Relaxed point defects in Mg2CdZn2Se5 (Imm2)

Each is one defect in a periodic cell, named by the atoms that it adds and removes. Nearby atoms may have rearranged, and its site needn't be the most stable one. Unless it was free, the lattice is the bulk crystal's, which may come from another functional.

One Se vacancy (Cd5Mg10Se24Zn10, charge +2), relaxed in r2SCAN+rVV10:
49
Lattice="-8.2327 0 -5.8914 -2.0582 10.2973 -2.9457 4.1163 0 -11.7828" pbc="T T T"
Zn -4.116 7.757 -17.995
Mg -4.142 4.075 -17.671
Se -4.124 6.207 -16.2
Se -4.145 2.052 -16.09
Zn -2.058 2.538 -15.055
Mg -6.211 6.156 -14.731
Mg -2.034 6.207 -14.729
Se -6.183 4.072 -13.259
Se -2.064 4.081 -13.264
Se 2.058 4.062 -13.29
Se 2.024 8.198 -13.15
Se -6.151 8.121 -13.104
Se -2.065 8.144 -13.076
Mg 0.023 4.128 -11.797
Mg -4.141 4.151 -11.781
Zn -8.24 8.181 -11.761
Zn 0.005 8.178 -11.708
Zn -4.125 8.251 -11.705
Cd -4.539 0.011 -11.404
Cd 0.431 0.008 -11.427
Se -8.232 6.24 -10.304
Se -4.099 6.244 -10.335
Se -0.015 6.212 -10.323
Se -4.096 2.19 -10.147
Se -0.002 2.174 -10.149
Mg -6.149 6.15 -8.851
Cd -10.252 10.275 -8.917
Cd -6.208 10.289 -8.856
Zn -2.054 2.05 -8.772
Zn -6.191 2.116 -8.804
Zn 2.055 2.116 -8.77
Mg -2.068 6.167 -8.815
Cd -2.054 10.295 -8.805
Se -6.156 -0.001 -7.575
Se -2.048 0.005 -7.481
Se 2.102 0.001 -7.525
Se -6.187 4.066 -7.354
Se -2.039 4.05 -7.39
Se -6.148 8.186 -7.259
Se -2.051 8.177 -7.239
Mg -4.089 4.115 -5.92
Mg -0.011 4.133 -5.864
Zn -4.088 8.189 -5.871
Se -4.165 10.295 -4.601
Se -4.129 6.221 -4.457
Se -4.089 2.095 -4.313
Se 0.013 2.117 -4.3
Mg -2.08 6.165 -2.968
Zn -2.022 2.096 -2.934

One Se vacancy (Cd5Mg10Se24Zn10), relaxed in r2SCAN+rVV10:
49
Lattice="-8.2327 0 -5.8914 -2.0582 10.2973 -2.9457 4.1163 0 -11.7828" pbc="T T T"
Zn -4.108 7.871 -17.836
Mg -4.112 4.071 -17.648
Se -4.111 6.18 -16.144
Se -4.126 2.063 -16.042
Zn -2.061 2.362 -14.854
Mg -6.224 6.195 -14.654
Cd 1.966 10.275 -14.748
Mg -2.025 6.263 -14.623
Se 1.823 0.004 -13.267
Se -6.193 4.025 -13.273
Se 2.058 4.048 -13.255
Se -2.053 4.095 -13.207
Se -6.136 8.263 -13.182
Se 2.048 8.185 -13.104
Se -2.056 8.324 -13.148
Cd -3.448 0.009 -12.075
Cd -0.688 0.02 -12.071
Zn -8.174 8.252 -11.817
Zn -4.109 8.252 -11.781
Mg -4.161 4.087 -11.715
Mg 0.03 4.091 -11.684
Zn -0.052 8.304 -11.722
Se -8.275 10.292 -10.436
Se -8.222 6.265 -10.33
Se -4.112 6.252 -10.329
Se -0.019 6.267 -10.318
Se 0.244 10.294 -10.34
Se -4.102 2.031 -10.222
Se 0.005 2.012 -10.22
Zn -2.052 2.052 -8.856
Zn -6.138 2.043 -8.85
Zn 1.995 1.983 -8.778
Mg -6.162 6.165 -8.828
Mg -2.073 6.173 -8.797
Se -1.995 0.009 -7.457
Se -6.174 4.04 -7.376
Se -2.059 4.035 -7.372
Se -6.158 8.196 -7.222
Se -2.069 8.192 -7.204
Cd -4.118 0.005 -5.91
Cd 0.135 0.001 -5.868
Mg -4.11 4.13 -5.875
Mg -0.009 4.115 -5.854
Zn -4.095 8.297 -5.799
Se -4.126 6.252 -4.417
Se -4.112 2.099 -4.267
Se -0.016 2.105 -4.258
Zn -2.044 2.004 -2.856
Mg -2.05 6.165 -2.936

One Se vacancy (Cd5Mg10Se24Zn10, charge -2), loosely relaxed in r2SCAN+rVV10:
49
Lattice="-8.2327 0 -5.8914 -2.0582 10.2973 -2.9457 4.1163 0 -11.7828" pbc="T T T"
Zn -4.118 9.184 -17.876
Mg -4.151 4.31 -17.586
Se -4.105 6.486 -16.237
Se -4.153 2.185 -16.134
Zn -2.074 1.321 -14.915
Cd -2.765 10.24 -14.796
Cd -5.479 10.272 -14.816
Mg -2.125 6.047 -14.665
Mg -6.116 6.183 -14.717
Se -2.053 3.782 -13.362
Se 1.734 0.016 -13.309
Se -6.152 4.037 -13.258
Se 2.048 4.067 -13.264
Se 2.037 8.221 -13.155
Se -2.024 8.123 -13.113
Se -6.19 8.172 -13.1
Cd 3.886 0.045 -11.781
Mg -4.041 4.038 -11.78
Mg -0.06 4.052 -11.78
Zn -4.094 8.185 -11.792
Zn -8.215 8.259 -11.742
Zn 0.02 8.259 -11.744
Se -4.007 10.273 -10.45
Se -8.251 6.238 -10.303
Se -4.09 6.189 -10.32
Se 0.016 6.21 -10.324
Se 0.296 10.28 -10.34
Se 0.039 2.054 -10.167
Se -4.135 2.077 -10.141
Zn -2.034 2.053 -8.851
Zn -6.166 2.049 -8.769
Zn 2.091 1.997 -8.802
Mg -6.164 6.165 -8.826
Mg -2.032 6.181 -8.803
Se -6.235 0 -7.416
Se -2.035 4.052 -7.365
Se -6.207 4.075 -7.345
Se -6.171 8.182 -7.276
Se -2.07 8.198 -7.199
Cd -4.034 0.011 -5.889
Cd 0.176 0 -5.889
Mg 0.026 4.113 -5.853
Mg -4.115 4.167 -5.884
Zn -4.176 8.305 -5.854
Se -4.149 6.273 -4.422
Se -4.08 2.15 -4.344
Se -0.005 2.098 -4.254
Zn -2.099 2.027 -2.901
Mg -2.095 6.193 -2.91

One Se vacancy (Cd5Mg10Se24Zn10, charge +1, atomic moments summing to 0.4 μB), relaxed in r2SCAN+rVV10:
49
Lattice="-8.2327 0 -5.8914 -2.0582 10.2973 -2.9457 4.1163 0 -11.7828" pbc="T T T"
Zn -4.121 7.773 -17.975
Mg -4.133 4.07 -17.681
Se -0.251 10.295 -16.254
Se -4.118 6.196 -16.189
Se -4.141 2.057 -16.088
Zn -2.059 2.497 -15.016
Mg -6.214 6.172 -14.695
Mg -2.036 6.243 -14.672
Se -6.184 4.034 -13.274
Se 2.048 4.055 -13.288
Se -2.056 4.081 -13.245
Se 2.022 8.181 -13.154
Se -6.138 8.182 -13.118
Se -2.06 8.236 -13.09
Cd -0.426 0.021 -11.755
Mg -4.147 4.116 -11.752
Zn -8.23 8.24 -11.787
Cd -3.684 0.005 -11.745
Mg 0.029 4.12 -11.739
Zn -4.11 8.238 -11.713
Zn -0.004 8.284 -11.705
Se -8.27 10.296 -10.461
Se -4.096 6.234 -10.316
Se -8.219 6.259 -10.327
Se -0.015 6.259 -10.326
Se -4.074 2.116 -10.165
Se 0.006 2.108 -10.162
Cd -6.188 10.293 -8.876
Zn -6.169 2.05 -8.845
Zn 2.046 2.009 -8.764
Zn -2.037 2.074 -8.774
Mg -6.155 6.148 -8.842
Mg -2.058 6.175 -8.793
Cd -1.92 10.296 -8.813
Se -1.991 0.009 -7.455
Se 2.313 0 -7.403
Se -6.183 4.036 -7.386
Se -2.041 4.061 -7.353
Se -6.155 8.189 -7.259
Se -2.08 8.194 -7.212
Mg -4.112 4.131 -5.903
Mg 0.007 4.118 -5.846
Zn -4.116 8.267 -5.821
Se -4.145 6.242 -4.446
Se -4.093 2.098 -4.311
Se -0.017 2.101 -4.27
Mg -2.072 6.156 -2.98
Cd -2.155 10.271 -3.014
Zn -2.051 2.021 -2.875

One Se vacancy (Cd5Mg10Se24Zn10, charge -1, atomic moments summing to 0.4 μB), loosely relaxed in r2SCAN+rVV10:
49
Lattice="-8.2327 0 -5.8914 -2.0582 10.2973 -2.9457 4.1163 0 -11.7828" pbc="T T T"
Cd -6.144 10.229 -20.534
Mg -3.957 4.305 -17.455
Zn -4.334 7.795 -17.039
Se -4.117 10.285 -16.355
Se -4.091 2.106 -16.095
Mg -2.389 6.095 -15.094
Mg -5.889 6.401 -15.054
Zn -2.056 2.073 -14.678
Se -6.104 4.217 -13.448
Se -2.051 4.133 -13.332
Se -2.14 8.072 -13.274
Se 2.184 4.07 -13.169
Se -6.189 8.174 -13.167
Se 2.101 8.124 -13.052
Zn -0.06 8.204 -11.896
Cd -4.119 0.009 -11.798
Cd -0.017 0.006 -11.767
Mg -4.111 4.165 -11.829
Mg 0.008 4.152 -11.814
Zn -8.234 8.234 -11.773
Zn -4.122 8.249 -11.807
Se -0.032 10.295 -10.517
Se 0.039 6.273 -10.361
Se -8.203 10.289 -10.427
Se -4.179 10.287 -10.423
Se -8.238 6.245 -10.319
Se -4.121 6.264 -10.323
Se -4.125 2.148 -10.227
Se -0.014 2.138 -10.199
Zn -2.076 2.049 -8.832
Zn -6.159 2.051 -8.821
Zn 2.079 2.108 -8.848
Mg -6.173 6.205 -8.775
Mg -2.023 6.171 -8.845
Cd -6.211 10.199 -8.66
Se -6.15 4.042 -7.382
Se -2.035 4.049 -7.386
Se -2.076 8.18 -7.245
Se -6.337 8.093 -7.049
Mg 0.094 4.18 -5.963
Cd -0.007 0.007 -5.889
Mg -4.099 4.12 -5.862
Zn -4.165 8.219 -5.892
Se -4.076 10.292 -4.544
Se -4.15 6.243 -4.416
Se 0.042 2.158 -4.338
Se -4.065 2.119 -4.249
Zn -1.981 2.087 -2.885
Mg -2.083 6.157 -2.893
